Relaxed point defects in Ga3AlN4 (Pm)

Each is one defect in a periodic cell, named by the atoms that it adds and removes. Nearby atoms may have rearranged, and its site needn't be the most stable one. Unless it was free, the lattice is the bulk crystal's, which may come from another functional.

Zr in place of one Al atom (Al7Ga24N32Zr, charge -1), loosely relaxed in r2SCAN:
64
Lattice="-5.1353 6.3268 -5.4771 -5.1353 -6.3268 -5.4771 -5.1427 6.3268 5.4768" pbc="T T T"
N -8.295 -1.586 -8.276
Ga -10.27 1.582 -8.208
N -8.315 1.581 -8.132
Ga -7.673 -0.03 -7.306
Ga -12.841 3.201 -7.315
N -10.894 3.175 -7.327
Ga -7.674 3.193 -7.307
Ga -5.237 -3.103 -5.511
Ga -10.267 0.002 -5.502
N -8.316 -0.023 -5.473
Ga -10.268 3.161 -5.502
N -8.317 3.186 -5.473
Ga -5.239 6.265 -5.51
N -13.618 6.092 -5.444
N -8.273 6.326 -5.423
Al -7.731 1.581 -4.665
N -5.774 -4.745 -4.586
N -5.858 -1.545 -4.578
N -10.991 1.581 -4.637
N -5.834 1.581 -4.604
Al -12.847 4.664 -4.571
N -10.952 4.745 -4.591
Al -7.726 4.714 -4.55
N -5.859 4.707 -4.578
Al -7.726 -1.552 -4.55
N -8.434 1.582 -2.99
Ga -5.114 -1.597 -2.791
N -3.162 -1.578 -2.799
N -8.299 -1.524 -2.766
Ga -10.318 1.581 -2.816
Ga -5.126 1.582 -2.78
N -3.176 1.582 -2.807
Ga -10.24 4.72 -2.763
N -8.298 4.687 -2.767
Ga -5.112 4.761 -2.791
N -8.28 7.908 -2.78
Ga -10.224 7.909 -2.73
N -5.668 -0.028 -1.871
N -10.937 3.155 -1.867
N -5.668 3.192 -1.871
N -5.758 6.315 -1.851
Ga -2.595 0.001 -1.837
Ga -7.643 0.2 -1.802
Ga -7.643 2.964 -1.803
Ga -2.593 3.162 -1.837
N -10.867 6.314 -1.842
Ga -7.705 6.288 -1.839
N -10.868 9.503 -1.842
Ga -5.1 -0.013 -0.03
Ga -5.1 3.176 -0.03
N -8.48 3.397 0.032
Ga -10.272 6.328 -0.004
N -8.319 6.365 0.024
Ga -10.272 9.488 -0.004
N -8.319 9.453 0.025
N -3.138 3.164 0.053
Zr -7.771 1.582 0.691
N -5.678 1.582 0.921
Al -2.551 1.582 0.917
N -5.817 4.745 0.886
Al -7.712 4.828 0.905
Al -7.719 7.909 0.882
Ga -5.105 4.771 2.715
N -5.802 6.336 3.61

Zr in place of one Al atom (Al19Ga60N80Zr, charge +1), relaxed in r2SCAN:
160
Lattice="0 12.6535 0 -10.2744 6.3268 -5.4772 -5.1464 6.3268 10.9538" pbc="T T T"
Ga -10.277 11.075 -2.756
N -8.318 11.068 -2.794
Ga -10.271 14.234 -2.758
N -8.316 14.234 -2.79
Ga -10.278 17.392 -2.755
N -8.318 17.401 -2.794
Ga -10.336 7.907 -2.706
Ga -5.092 7.909 -2.712
N -8.372 7.907 -2.626
Ga -7.703 6.284 -1.766
N -5.759 6.326 -1.829
N -10.907 9.504 -1.822
Ga -7.703 9.531 -1.766
N -5.76 9.491 -1.83
N -10.894 12.654 -1.834
Ga -7.702 12.659 -1.825
N -5.751 12.652 -1.833
N -10.894 15.814 -1.834
Ga -7.702 15.81 -1.825
N -5.752 15.818 -1.833
N -10.909 18.964 -1.822
N -3.158 3.161 0.033
Ga -0.057 3.213 -0.028
Ga -5.135 6.327 0.013
N -3.176 6.328 0.035
Ga 0.001 6.34 -0.001
Ga -10.281 9.493 0.012
Ga -5.135 9.492 0.013
N -3.176 9.488 0.035
Ga 0.001 9.478 0
Ga -0.056 12.606 -0.028
Ga -10.274 12.655 -0.002
N -8.31 12.655 0.036
Ga -5.13 12.656 0.003
N -3.158 12.655 0.033
Ga -10.274 15.814 -0.002
N -8.31 15.815 0.035
Ga -5.13 15.816 0.003
Ga -10.281 18.975 0.013
N -8.317 6.315 0.069
N -8.316 9.502 0.069
N -0.623 1.582 0.897
N -5.819 4.742 0.9
Al -2.585 4.752 0.904
N -0.695 4.763 0.906
Al -7.716 7.909 0.917
N -5.825 7.909 0.901
Al -2.577 7.908 0.902
N -0.687 7.909 0.903
Al -12.855 11.065 0.878
N -10.965 11.077 0.898
Al -7.71 11.085 0.917
N -5.819 11.076 0.9
Al -2.585 11.065 0.904
N -0.695 11.055 0.907
Al -12.853 14.235 0.888
N -10.962 14.235 0.898
Al -7.708 14.236 0.9
N -5.815 14.236 0.897
Al -2.554 14.235 0.895
Al -12.855 17.405 0.879
N -10.964 17.393 0.898
Al -7.711 17.387 0.916
Al -12.857 20.562 0.891
N -10.963 20.561 0.898
Ga -5.139 4.746 2.721
N -3.189 4.747 2.687
N -8.33 7.91 2.696
Ga -5.138 7.907 2.722
N -3.187 7.907 2.686
N -13.471 11.05 2.656
Ga -10.273 11.069 2.71
N -8.324 11.078 2.696
Ga -5.139 11.068 2.721
N -3.19 11.067 2.687
N -13.467 14.235 2.686
Ga -10.271 14.237 2.708
N -8.323 14.237 2.686
Ga -5.128 14.234 2.714
N -3.169 14.234 2.676
N -13.47 17.422 2.657
Ga -10.274 17.406 2.71
N -8.325 17.395 2.695
N -13.467 20.562 2.675
Ga -10.28 20.564 2.718
Ga -2.586 3.168 3.644
N -5.763 6.326 3.644
Ga -2.572 6.328 3.643
N -10.903 9.494 3.643
Ga -7.712 9.493 3.647
N -5.763 9.489 3.644
Ga -2.573 9.487 3.643
Ga -12.845 12.618 3.572
Ga -2.587 12.646 3.645
N -10.902 12.656 3.641
Ga -7.7 12.659 3.64
N -5.753 12.656 3.64
N -10.902 15.817 3.641
Ga -7.7 15.816 3.639
N -5.753 15.813 3.64
Ga -12.845 15.853 3.573
Ga -12.853 18.991 3.634
N -10.902 18.98 3.643
Ga -7.712 18.982 3.647
Ga -12.854 22.135 3.634
N -13.505 12.509 5.425
N -13.506 15.961 5.426
Ga -5.14 6.326 5.475
N -3.176 6.327 5.508
Ga -10.274 9.485 5.472
N -8.316 9.491 5.512
Ga -5.14 9.489 5.475
N -3.176 9.489 5.508
Ga -10.238 12.616 5.455
N -8.299 12.65 5.508
Ga -5.143 12.655 5.477
N -3.181 12.657 5.503
N -8.299 15.822 5.507
Ga -5.143 15.814 5.476
N -3.181 15.812 5.502
Ga -10.238 15.854 5.454
N -13.459 19.011 5.5
Ga -10.274 18.987 5.473
N -8.316 18.981 5.512
N -13.459 22.113 5.501
Al -7.717 7.909 6.374
N -5.826 7.908 6.373
Al -12.855 11 6.373
N -10.968 11.072 6.375
Al -7.711 11.068 6.376
N -5.825 11.071 6.369
Zr -12.909 14.235 6.375
N -10.858 14.236 6.379
Al -7.718 14.236 6.38
N -5.83 14.235 6.375
N -10.967 17.399 6.375
Al -7.711 17.404 6.376
N -5.826 17.398 6.369
Al -12.854 17.47 6.372
Al -12.852 20.562 6.378
N -10.963 20.563 6.375
Ga -5.152 7.91 8.188
Ga -10.277 11.07 8.196
N -8.331 11.077 8.16
Ga -5.146 11.081 8.182
N -8.31 14.234 8.175
Ga -5.144 14.236 8.191
Ga -10.276 17.4 8.195
N -8.33 17.392 8.16
Ga -5.147 17.392 8.182
Ga -10.28 20.562 8.193
N -8.333 20.562 8.159
Ga -7.729 9.491 9.11
N -5.778 9.495 9.101
Ga -7.707 12.647 9.129
N -5.761 12.653 9.121
Ga -7.707 15.821 9.129
N -5.761 15.819 9.122
Ga -7.73 18.979 9.11
N -5.779 18.978 9.101

Zr in place of one Al atom (Al7Ga24N32Zr, charge +1), loosely relaxed in HSE06:
64
Lattice="-5.1353 6.3268 -5.4771 -5.1353 -6.3268 -5.4771 -5.1427 6.3268 5.4768" pbc="T T T"
N -8.318 -1.573 -8.272
Ga -10.332 1.582 -8.185
N -8.368 1.581 -8.113
N -10.907 3.179 -7.298
Ga -7.703 -0.037 -7.248
Ga -7.703 3.2 -7.248
Ga -5.194 -3.12 -5.508
Ga -5.141 0.01 -5.469
Ga -10.28 3.162 -5.47
Ga -5.141 3.154 -5.469
N -13.499 6.196 -5.524
Ga -10.235 6.297 -5.499
N -8.283 6.329 -5.459
Ga -5.194 6.283 -5.508
N -8.322 -0.011 -5.416
N -8.321 3.175 -5.416
N -5.759 -4.745 -4.579
Al -7.714 -1.588 -4.573
N -5.827 -1.568 -4.571
N -10.956 1.582 -4.576
Al -7.72 1.582 -4.571
N -5.83 1.582 -4.575
Al -12.852 4.683 -4.583
N -5.827 4.731 -4.571
N -10.962 4.753 -4.581
Al -7.714 4.752 -4.573
N -8.336 -1.606 -2.806
Ga -5.136 -1.587 -2.762
N -3.184 -1.591 -2.794
Ga -10.277 1.581 -2.763
N -8.323 1.582 -2.777
Ga -5.14 1.582 -2.765
N -3.193 1.582 -2.797
Ga -10.281 4.752 -2.766
N -8.335 4.769 -2.805
Ga -5.136 4.751 -2.762
N -8.294 7.909 -2.793
Ga -10.232 7.909 -2.722
Ga -7.706 -0.036 -1.895
Ga -2.576 0.007 -1.853
N -10.911 3.167 -1.857
Ga -7.705 3.199 -1.896
Ga -2.576 3.157 -1.853
N -5.759 -0.001 -1.836
N -5.759 3.165 -1.836
N -10.9 6.329 -1.831
Ga -7.716 6.325 -1.827
N -5.772 6.312 -1.821
N -10.9 9.488 -1.831
Ga -7.716 9.493 -1.826
Ga -5.098 3.194 -0.022
N -3.146 3.16 0.018
N -8.364 3.294 -0.048
Ga -5.145 6.328 0.007
N -8.325 6.355 0.026
N -8.325 9.462 0.026
Zr -7.773 1.582 0.899
N -5.723 1.582 0.9
Al -2.559 1.582 0.894
N -5.827 4.737 0.896
Al -7.717 4.808 0.894
Al -7.715 7.909 0.899
Ga -5.146 4.739 2.711
N -5.776 6.324 3.62

Zr in place of one Al atom (Al7Ga24N32Zr, atomic moments summing to 0.7 μB), relaxed in HSE06:
64
Lattice="-5.1353 6.3268 -5.4771 -5.1353 -6.3268 -5.4771 -5.1427 6.3268 5.4768" pbc="T T T"
N -8.308 -1.571 -8.278
Ga -10.286 1.581 -8.181
N -8.356 1.582 -8.075
Ga -7.682 -0.013 -7.268
N -10.9 3.182 -7.306
Ga -7.682 3.176 -7.267
N -13.523 6.083 -5.575
Ga -5.185 -3.097 -5.53
Ga -10.268 -0.003 -5.48
Ga -10.268 3.166 -5.48
Ga -5.185 6.26 -5.53
N -8.315 -0.014 -5.418
N -8.314 3.176 -5.418
N -5.713 -4.745 -4.595
Al -7.713 -1.593 -4.588
N -5.83 -1.557 -4.576
N -10.942 1.582 -4.582
Al -7.717 1.581 -4.575
N -5.827 1.582 -4.585
Al -12.837 4.666 -4.589
N -5.831 4.721 -4.576
N -10.948 4.75 -4.593
Al -7.713 4.755 -4.586
N -8.329 -1.615 -2.825
Ga -5.124 -1.589 -2.772
N -3.173 -1.594 -2.8
Ga -10.266 1.581 -2.764
N -8.313 1.582 -2.771
Ga -5.141 1.582 -2.775
N -3.191 1.582 -2.801
Ga -10.274 4.755 -2.778
N -8.33 4.778 -2.823
Ga -5.124 4.753 -2.772
Ga -10.253 7.908 -2.77
N -8.282 7.909 -2.806
Ga -7.689 -0.051 -1.898
N -5.743 -0.005 -1.852
Ga -2.577 0.002 -1.859
N -10.914 3.168 -1.876
Ga -7.689 3.214 -1.896
N -5.744 3.169 -1.851
Ga -2.577 3.161 -1.858
N -10.879 6.328 -1.835
Ga -7.71 6.331 -1.837
N -5.765 6.307 -1.829
N -10.878 9.49 -1.835
Ga -7.71 9.487 -1.837
N -8.387 3.406 -0.095
Ga -5.117 0.003 -0.019
N -3.139 0.01 0.01
Ga -5.117 3.16 -0.019
N -3.139 3.152 0.009
Ga -10.273 6.34 -0.002
N -8.314 6.375 0.022
N -8.314 9.443 0.022
Ga -10.273 9.478 -0.002
Zr -7.926 1.576 0.779
N -5.73 1.582 0.892
Al -2.53 1.582 0.889
N -5.813 4.739 0.885
Al -7.701 4.826 0.889
Al -7.7 7.909 0.9
Ga -5.138 4.736 2.699
N -5.779 6.322 3.601

Zr in place of one Al atom (Al7Ga24N32Zr, charge -1), loosely relaxed in HSE06:
64
Lattice="-5.1353 6.3268 -5.4771 -5.1353 -6.3268 -5.4771 -5.1427 6.3268 5.4768" pbc="T T T"
N -8.293 -1.589 -8.269
Ga -10.272 1.581 -8.217
N -8.327 1.58 -8.139
Ga -7.679 -0.024 -7.312
Ga -12.84 3.207 -7.314
N -10.894 3.171 -7.327
Ga -7.68 3.186 -7.312
Ga -5.229 -3.109 -5.506
Ga -10.269 0.002 -5.501
N -8.317 -0.029 -5.48
Ga -10.27 3.161 -5.501
N -8.317 3.191 -5.481
Ga -5.23 6.272 -5.505
N -13.608 6.104 -5.435
N -8.276 6.322 -5.429
Al -7.733 1.581 -4.675
N -5.787 -4.745 -4.586
N -5.853 -1.549 -4.58
N -10.991 1.581 -4.636
N -5.83 1.581 -4.602
Al -12.851 4.667 -4.57
N -10.949 4.745 -4.589
N -5.853 4.711 -4.579
Al -7.726 -1.554 -4.544
Al -7.727 4.716 -4.545
N -8.436 1.581 -3.003
Ga -5.113 -1.601 -2.791
N -3.159 -1.575 -2.792
N -8.297 -1.52 -2.758
Ga -10.316 1.581 -2.815
Ga -5.128 1.582 -2.776
N -3.176 1.582 -2.803
Ga -10.237 4.719 -2.763
N -8.298 4.683 -2.759
Ga -5.112 4.765 -2.792
N -8.277 7.908 -2.77
Ga -10.22 7.909 -2.73
N -5.669 -0.033 -1.875
N -10.933 3.155 -1.864
N -5.669 3.196 -1.876
N -5.759 6.319 -1.85
Ga -2.59 0.002 -1.835
Ga -7.646 0.217 -1.794
Ga -7.646 2.947 -1.797
Ga -2.589 3.16 -1.835
N -10.869 6.315 -1.847
Ga -7.705 6.283 -1.837
N -10.87 9.502 -1.847
Ga -5.1 -0.016 -0.036
Ga -5.099 3.18 -0.036
N -3.141 3.167 0.047
N -8.471 3.387 0.041
Ga -10.279 6.328 -0.006
N -8.323 6.362 0.021
Ga -10.279 9.488 -0.006
N -8.324 9.455 0.021
Zr -7.752 1.583 0.692
N -5.675 1.582 0.918
Al -2.566 1.582 0.916
N -5.814 4.745 0.888
Al -7.715 4.825 0.907
Al -7.725 7.909 0.881
Ga -5.101 4.772 2.715
N -5.799 6.335 3.613
